Relaxed surfaces of La2Y3WTaO12 (C2)

Miller indices refer to the conventional cell with roughly a = 12.6 Å, b = 5.9 Å, c = 7.7 Å, beta = 109.8°. A slab's termination, or an adsorbate's site, needn't be the most stable one. Unless it was free, the lattice is the bulk crystal's, which may come from another functional.

A (11-2) slab (8 La, 48 O, 4 Ta, 4 W and 12 Y atoms), relaxed in r2SCAN with the first 33 atoms held:
76
Lattice="6.9368 0 0 -0.3663 12.0227 0 0 0 27.8789" pbc="T T F"
O 5.433 10.664 11.587
W -0.006 11.806 11.609
O 5.288 6.559 11.662
O 1.041 10.003 11.873
La 2.963 2.753 12.17
Y -0.058 4.97 12.235
Y 3.084 6.75 12.332
Y 6.229 8.524 12.425
La 3.185 10.779 12.518
O 5.109 3.527 12.813
Ta 6.183 1.678 13.042
O 0.868 6.935 13.023
O 0.768 2.909 13.118
O 4.066 8.662 13.227
O 4.42 0.857 13.276
O 0.367 0.093 13.624
O 3.667 5.636 14.254
O 6.463 4.89 14.63
O 6.537 9.116 14.646
O 3.298 2.896 14.805
W 4.795 4.038 14.827
O 2.786 10.813 14.879
O 5.842 2.235 15.091
La 0.461 7.008 15.387
Y 4.376 9.225 15.452
Y 0.582 11.005 15.549
Y 4.093 0.756 15.642
La 1.05 3.011 15.736
O 2.607 7.781 16.03
O 5.303 11.19 16.241
Ta 3.681 5.933 16.26
O 5.203 7.163 16.335
O 1.931 0.894 16.444
O 1.421 9.16 7.852
O 4.104 8.289 8.047
O 1.051 6.348 8.211
O 4.672 0.594 8.399
W 2.446 7.56 8.491
O 0.992 2.34 8.572
O 3.525 5.787 8.812
La 5.003 10.49 8.908
Y 2.534 0.845 9.128
Y 5.791 2.39 9.199
Y 1.871 4.343 9.26
La 5.631 6.501 9.26
O 0.273 11.323 9.555
O 3.5 2.73 9.836
Ta 1.328 9.473 9.795
O 2.92 10.665 9.917
O 6.577 4.427 9.972
O 6.503 8.638 10.03
O 2.468 7.858 10.426
O 6.196 1.393 11.054
O 2.033 0.655 11.383
O 2.084 4.848 11.437
O 1.917 5.088 16.493
O 4.781 4.337 16.812
O 1.205 9.883 17.424
O 3.987 9.137 17.84
O 4.404 1.35 17.867
O 0.527 3.013 18.045
O 0.777 7.157 17.957
W 2.317 8.292 18.068
O 3.362 6.462 18.339
Y 2.177 1.4 18.641
Y 5.194 3.348 18.679
Y 1.505 4.906 18.746
La 4.933 11.28 18.676
La 5.566 7.306 18.975
O 0.119 12.018 19.18
O 3.048 3.411 19.303
O 6.306 5.174 19.447
Ta 1.183 10.224 19.366
O 2.66 11.476 19.598
O 6.368 9.452 19.729
O 2.206 8.603 20.007

A (10-1) slab (6 La, 36 O, 3 Ta, 3 W and 9 Y atoms), relaxed in r2SCAN:
57
Lattice="5.8917 0 0 0 12.3696 0 0 0 26.0401" pbc="T T F"
O 5.869 1.621 7.884
O 2.974 1.642 8.068
Y 2.958 11.774 8.448
La 0.026 5.756 8.461
O 1.611 10.05 8.764
O 4.299 10.066 8.798
O 4.425 4.048 8.886
O 1.481 4.119 8.879
Ta 1.296 2.201 9.251
W 4.564 2.211 9.258
Y 2.949 8.5 9.507
O 1.589 0.314 9.94
O 4.353 0.373 9.933
O 1.475 6.716 9.917
O 4.423 6.686 9.915
La 0.018 10.92 10.221
Y 2.939 4.923 10.541
O 2.953 2.647 10.587
O 0.004 2.463 10.818
O 2.941 9.162 11.524
O 0.012 9.039 11.727
Y 5.883 6.678 11.831
La 2.97 0.773 12.025
O 1.443 4.986 12.297
O 4.459 4.961 12.287
O 1.432 11.289 12.57
O 4.517 11.35 12.55
Y 0.003 3.291 13.02
W 1.593 9.475 13.02
Ta 4.265 9.475 13.02
O 4.517 7.6 13.49
O 1.432 7.661 13.47
O 1.443 1.595 13.743
O 4.459 1.62 13.754
La 2.97 5.808 14.015
Y 5.883 12.273 14.209
O 0.012 9.912 14.313
O 2.941 9.789 14.516
O 0.004 4.118 15.223
Y 2.939 1.659 15.5
O 2.953 3.934 15.453
La 0.018 8.031 15.819
O 4.353 6.208 16.108
O 1.589 6.268 16.1
O 1.475 12.235 16.123
O 4.423 12.264 16.125
Y 2.949 10.451 16.533
Ta 1.296 4.381 16.79
W 4.564 4.371 16.782
O 1.481 2.462 17.161
O 4.425 2.533 17.154
O 4.299 8.885 17.242
O 1.611 8.901 17.277
La 0.026 0.826 17.579
Y 2.958 7.176 17.592
O 2.974 4.939 17.972
O 5.869 4.961 18.156

A (001) slab (4 La, 24 O, 2 Ta, 2 W and 6 Y atoms), relaxed in r2SCAN with the first 16 atoms held:
38
Lattice="5.8917 0 0 -2.9458 6.2803 0 0 0 28.9339" pbc="T T F"
O -1.365 4.466 11.76
O 1.419 4.532 11.771
Ta 1.298 0 12.442
W 4.565 0 12.442
O 4.365 1.748 13.113
O 1.581 1.814 13.124
O 0.017 5.876 13.74
La 0.019 3.506 13.787
O 2.941 5.653 13.862
Y 2.939 1.538 15.071
O -1.497 3.244 15.628
O 1.502 3.251 15.648
Y 2.943 5.011 16.068
O 1.449 0.497 16.507
O 4.448 0.49 16.487
Y -0.007 2.203 17.064
Y 2.938 4.22 8.003
O -1.595 5.792 8.496
O 1.582 5.795 8.49
Y -0.009 1.2 8.944
O 1.457 3.034 9.193
O 4.433 3.025 9.161
Y -0.009 4.828 9.703
O -0.008 0.671 11.044
O 2.964 0.419 11.139
La 2.964 2.783 11.132
O 2.952 4.232 18.262
La 2.954 0.278 18.366
O 0.01 4.159 18.381
O 4.558 1.921 19.026
O 1.387 1.993 19.009
Ta -1.605 3.811 19.736
W 1.586 3.812 19.725
O 1.451 5.577 20.231
O -1.43 5.657 20.227
La 0.027 1.003 20.771
O 0.031 3.294 20.943
O 2.927 3.149 21.025

A (11-1) slab (6 La, 36 O, 3 Ta, 3 W and 9 Y atoms), relaxed in r2SCAN with the first 19 atoms held:
57
Lattice="6.9368 0 0 2.1357 8.408 0 0 0 28.2338" pbc="T T F"
La 3.166 1.922 12.42
O 2.305 4.153 12.543
O 2.706 7.315 12.747
O 6.759 8.155 12.718
Ta 6.386 0.595 12.816
O 5.312 2.39 13.311
Y 7.081 3.945 13.329
O 0.971 1.702 13.356
O 5.491 5.632 13.407
Y 3.287 5.552 14.1
O 8.007 5.459 14.809
O 6.045 0.325 14.921
O 3.5 1.045 14.91
Y 6.432 7.156 14.864
W 4.998 2.092 15.367
O 3.869 3.788 15.45
O 6.666 2.955 15.511
O 4.269 6.977 15.658
La 1.253 0.795 15.813
O 2.61 6.094 7.147
O 5.386 7.673 7.798
La 7.788 7.77 7.797
O 4.886 1.411 8.175
Ta 4.075 6.377 8.21
O 5.158 4.875 8.317
O 2.956 8.278 8.712
Y 2.663 1.411 8.83
O 1.135 2.986 8.939
Y 5.861 2.971 9.421
O 3.644 6.126 10.131
O 8.042 6.833 10.115
O 3.6 2.846 10.264
Y 1.972 4.458 10.344
W 2.636 7.91 10.726
O 2.305 0.228 10.814
O 6.389 1.189 10.874
O 6.78 4.359 11.1
La 5.852 6.494 11.295
La 7.618 4.612 17.079
O 6.734 6.815 17.146
O 4.993 1.585 17.318
O 2.121 2.44 17.302
Ta 3.903 3.29 17.438
O 2.841 5.035 17.928
Y 4.554 6.69 17.94
O 2.936 8.354 17.932
O 5.429 4.387 18.076
Y 7.637 8.276 18.767
Y 1.738 1.441 19.309
O 5.436 8.245 19.264
O 3.582 2.987 19.469
O 1.037 3.792 19.599
O 6.49 1.445 20.041
O 1.859 6.549 20.037
W 2.595 4.929 20.057
La 5.691 3.484 20.374
O 3.61 4.67 21.493
